Relaxed structures from a DFT study of the etch step (*Ge)2(*GeH)GeH + H2O(g) + H2O(g) → (*Ge)2GeH(OH) + *GeH2 + H2O(g) (H2O breaking the Ge-Ge dimer bond, with a second H2O as the proton's relay) on Ge(100)-(2×1), with one H on each dimer atom

They can include metastable forms, forms that only their symmetry keeps from distorting, and reference structures, such as a clean host or a free molecule. Many lattices were held, and may come from another functional. Learned potentials proposed many of the starting structures, and made any amorphous part.

A slab (56 Ge, 26 H and 1 O atoms), relaxed in r2SCAN+rVV10 with the first 32 atoms held:
83
Lattice="11.3135 0 0 0 11.3135 0 0 0 27.5" pbc="T T F"
H 3.677 0.848 6.007
H 9.331 0.846 6
H 4.808 1.98 6.007
H 10.467 1.982 6
H 0.846 3.674 6
H 6.505 3.677 6.007
H 1.982 4.811 6
H 7.637 4.808 6.007
H 3.674 6.503 6
H 9.334 6.505 6.007
H 4.811 7.639 6
H 10.465 7.637 6.007
H 0.848 9.334 6.007
H 6.503 9.331 6
H 1.98 10.465 6.007
H 7.639 10.467 6
Ge 2.828 0 6.937
Ge 8.485 0 6.937
Ge 0 2.828 6.937
Ge 5.657 2.828 6.937
Ge 2.828 5.657 6.937
Ge 8.485 5.657 6.937
Ge 0 8.485 6.937
Ge 5.657 8.485 6.937
Ge 1.414 1.414 8.352
Ge 7.071 1.414 8.352
Ge 4.243 4.243 8.352
Ge 9.899 4.243 8.352
Ge 1.414 7.071 8.352
Ge 7.071 7.071 8.352
Ge 4.243 9.899 8.352
Ge 9.899 9.899 8.352
Ge 5.669 0 9.763
Ge 11.29 0.023 9.762
Ge 2.826 2.844 9.766
Ge 8.511 2.802 9.765
Ge 0 5.644 9.762
Ge 5.63 5.684 9.764
Ge 2.851 8.463 9.764
Ge 8.468 8.488 9.766
Ge 4.271 1.445 11.145
Ge 7.07 4.245 11.088
Ge 9.868 7.042 11.144
Ge 1.413 9.901 11.092
Ge 1.413 4.246 11.214
Ge 7.067 9.901 11.213
Ge 9.904 1.412 11.268
Ge 4.24 7.074 11.268
Ge 2.832 0.005 12.462
Ge 5.702 2.881 12.533
Ge 8.434 5.613 12.535
Ge 11.308 8.481 12.46
Ge 0.035 2.843 12.693
Ge 2.797 5.643 12.694
Ge 5.671 8.517 12.693
Ge 8.472 11.28 12.689
Ge 1.498 1.338 14.017
Ge 7.013 1.445 14.022
Ge 4.276 4.186 14.039
Ge 9.867 4.3 14.026
Ge 7.126 7.038 14.038
Ge 1.33 7.15 14.015
Ge 9.975 9.816 14.013
Ge 4.165 9.982 14.015
Ge 5.126 0.526 15.293
Ge 3.353 2.296 15.302
Ge 10.785 6.191 15.296
Ge 9.014 7.963 15.299
Ge 2.297 9.018 15.275
Ge 0.526 10.785 15.273
Ge 8.611 2.7 15.365
Ge 5.482 5.832 15.398
H 9.624 1.685 15.927
H 4.444 6.868 15.871
H 7.976 3.332 16.619
H 5.51 0.139 16.74
H 11.17 5.81 16.744
H 8.644 8.35 16.748
H 2.67 8.643 16.727
H 0.148 11.161 16.725
H 2.97 2.665 16.753
H 6.771 4.545 16.852
O 6.094 5.223 16.966
